Relaxed point defects in SiCGa3N3 (Pmn21)

Each is one defect in a periodic cell, named by the atoms that it adds and removes. Nearby atoms may have rearranged, and its site needn't be the most stable one. Unless it was free, the lattice is the bulk crystal's, which may come from another functional.

N in place of one C atom (C23Ga72N73Si24, charge +1), relaxed in r2SCAN:
192
Lattice="-9.4362 0 -10.295 -9.4362 0 10.295 -9.4362 10.9287 0" pbc="T T T"
N -9.436 0.313 -8.487
N -11.006 3.166 -8.309
N -15.732 5.962 -8.308
N -17.32 8.772 -8.315
Si -20.461 10.465 -7.791
Si -17.283 10.463 -7.791
Ga -12.594 2.196 -7.723
Ga -9.435 2.243 -7.708
Ga -14.157 5.011 -7.676
Ga -15.728 7.786 -7.678
C -20.431 10.605 -5.926
C -17.313 10.604 -5.926
N -12.583 2.171 -5.736
N -9.436 2.163 -5.747
N -17.301 4.968 -5.73
N -14.156 4.971 -5.734
N -11.008 4.965 -5.737
N -18.873 7.74 -5.735
N -15.732 7.745 -5.737
N -12.583 7.74 -5.733
Si -9.436 0.449 -5.21
Si -12.584 0.452 -5.223
Si -6.288 0.452 -5.222
Ga -20.443 8.733 -5.156
Ga -17.303 8.732 -5.155
Ga -14.155 8.733 -5.155
Ga -14.158 3.144 -5.102
Ga -11.016 3.144 -5.099
Ga -7.857 3.145 -5.098
Ga -18.873 5.915 -5.1
Ga -15.729 5.92 -5.103
Ga -12.582 5.918 -5.104
C -15.731 0.329 -3.328
C -12.581 0.328 -3.34
C -9.436 0.331 -3.335
C -6.291 0.328 -3.339
N -14.153 3.185 -3.16
N -11.007 3.183 -3.162
N -7.865 3.182 -3.161
N -18.872 5.959 -3.158
N -15.727 5.957 -3.16
N -12.58 5.957 -3.161
N -9.436 5.953 -3.162
N -20.445 8.759 -3.166
N -17.3 8.758 -3.165
N -14.154 8.754 -3.161
N -11.008 8.757 -3.154
N -17.303 3.184 -3.148
Ga -15.723 2.193 -2.585
Ga -12.581 2.19 -2.584
Ga -9.437 2.193 -2.576
Ga -6.29 2.191 -2.584
Si -23.592 10.475 -2.648
Si -20.447 10.478 -2.646
Si -17.298 10.478 -2.646
Si -14.153 10.475 -2.648
Ga -20.445 5.011 -2.53
Ga -17.299 5.011 -2.529
Ga -14.153 5.008 -2.531
Ga -11.009 5.006 -2.531
Ga -7.863 5.005 -2.53
Ga -22.016 7.786 -2.53
Ga -18.873 7.787 -2.53
Ga -15.727 7.784 -2.53
Ga -12.583 7.783 -2.532
Ga -9.436 7.779 -2.535
C -23.592 10.594 -0.761
C -20.446 10.596 -0.762
C -17.299 10.596 -0.761
C -14.153 10.595 -0.761
C -26.741 10.593 -0.736
C -11.003 10.594 -0.736
N -15.724 2.17 -0.586
N -12.581 2.168 -0.59
N -9.436 2.168 -0.586
N -6.292 2.168 -0.589
N -3.147 2.17 -0.586
N -20.443 4.966 -0.583
N -17.3 4.968 -0.583
N -14.153 4.968 -0.586
N -11.009 4.964 -0.588
N -7.863 4.965 -0.587
N -22.017 7.74 -0.586
N -18.873 7.742 -0.587
N -15.727 7.741 -0.586
N -12.582 7.739 -0.585
N -9.436 7.733 -0.588
N -18.872 2.155 -0.545
Si -18.872 0.442 -0.09
Si -12.581 0.448 -0.073
Si -9.436 0.447 -0.07
Si -6.291 0.448 -0.072
Si -15.72 0.452 -0.077
Si -3.152 0.452 -0.077
Ga -20.457 3.145 0.039
Ga -17.287 3.147 0.038
Ga -14.147 3.142 0.042
Ga -11.009 3.137 0.046
Ga -7.865 3.138 0.046
Ga -4.724 3.142 0.042
Ga -22.018 5.919 0.042
Ga -18.873 5.922 0.044
Ga -15.723 5.92 0.042
Ga -12.579 5.914 0.042
Ga -9.437 5.908 0.042
Ga -6.292 5.914 0.043
Ga -23.587 8.733 -0.01
Ga -20.445 8.736 -0.008
Ga -17.3 8.735 -0.007
Ga -14.156 8.733 -0.01
Ga -11.009 8.719 -0.021
Ga -7.863 8.717 -0.021
C -15.748 0.337 1.809
C -12.589 0.33 1.814
C -9.436 0.329 1.816
C -6.283 0.331 1.814
C -3.124 0.337 1.809
N -17.301 3.166 1.986
N -14.152 3.187 1.988
N -11.009 3.184 1.989
N -7.864 3.183 1.99
N -4.719 3.186 1.988
N -22.017 5.953 1.986
N -18.872 5.953 1.987
N -15.726 5.952 1.987
N -12.575 5.964 1.986
N -9.436 5.955 1.986
N -23.597 8.757 1.986
N -20.447 8.755 1.987
N -17.298 8.754 1.988
N -14.148 8.757 1.986
N -10.987 8.774 1.979
Si -23.594 10.476 2.504
Si -20.447 10.477 2.504
Si -17.298 10.476 2.504
Si -14.151 10.476 2.504
Ga -15.712 2.196 2.572
Ga -12.578 2.191 2.568
Ga -9.437 2.19 2.57
Ga -6.293 2.191 2.57
Ga -20.446 5.011 2.618
Ga -17.298 5.01 2.618
Ga -14.148 5.011 2.619
Ga -11.009 5.004 2.62
Ga -7.864 5.003 2.621
Ga -22.018 7.785 2.619
Ga -18.873 7.786 2.619
Ga -15.726 7.783 2.619
Ga -12.579 7.788 2.618
Ga -9.436 7.77 2.624
C -23.594 10.596 4.387
C -20.446 10.595 4.391
C -17.299 10.594 4.391
C -14.151 10.596 4.387
N -15.725 2.172 4.559
N -12.58 2.169 4.564
N -9.436 2.169 4.566
N -6.292 2.17 4.566
N -17.3 4.966 4.559
N -14.151 4.97 4.561
N -11.008 4.967 4.564
N -18.873 7.739 4.564
N -15.724 7.74 4.562
N -12.576 7.745 4.558
Si -12.58 0.447 5.078
Si -9.436 0.447 5.078
Si -6.292 0.447 5.078
Ga -20.446 8.734 5.14
Ga -17.299 8.733 5.141
Ga -14.152 8.733 5.14
Ga -14.148 3.144 5.193
Ga -11.007 3.14 5.197
Ga -7.866 3.141 5.198
Ga -18.873 5.918 5.191
Ga -15.724 5.918 5.191
Ga -12.578 5.919 5.192
C -12.578 0.328 6.967
C -9.436 0.33 6.97
N -14.153 3.185 7.135
N -11.005 3.184 7.147
N -15.727 5.955 7.134
N -12.58 5.959 7.135
N -17.3 8.756 7.142
N -14.154 8.754 7.134
Ga -12.583 2.191 7.71
Ga -9.436 2.19 7.719
Si -20.442 10.476 7.653
Si -17.303 10.476 7.654
Ga -14.153 5.008 7.764
Ga -15.725 7.781 7.763
N -14.154 4.968 9.709
N -15.726 7.739 9.71
